Relaxed crystal structures

CaNiPd3O8 (R-3m), relaxed in r2SCAN:
{"group": "R-3m", "cell": {"a": 6.044, "c": 16.469}, "sites": [["Ca", "3a", 0, 0, 0], ["Ni", "3b", 0, 0, 0.5], ["Pd", "9d", 0.5, 0, 0.5], ["O", "6c", 0, 0, 0.2274], ["O", "18h", 0.1613, 0.8387, 0.1034]]}

Na3Pd2O4 (Cmcm), relaxed in r2SCAN:
{"group": "Cmcm", "cell": {"a": 5.717, "b": 8.105, "c": 10.971}, "sites": [["Na", "4c", 0, 0.3017, 0.25], ["Na", "8f", 0, 0.3541, 0.5595], ["Pd", "4a", 0, 0, 0], ["Pd", "4c", 0, 0.9075, 0.25], ["O", "16h", 0.2303, 0.1017, 0.6122]]}

AgNiPd2O6 (C2/m), relaxed in r2SCAN:
{"group": "C2/m", "cell": {"a": 5.222, "b": 8.883, "c": 5.907, "beta": 106.44}, "sites": [["Ag", "2a", 0, 0, 0], ["Ni", "2d", 0, 0.5, 0.5], ["Pd", "4h", 0, 0.1671, 0.5], ["O", "4i", 0.208, 0, 0.6898], ["O", "8j", 0.2182, 0.3439, 0.6717]]}
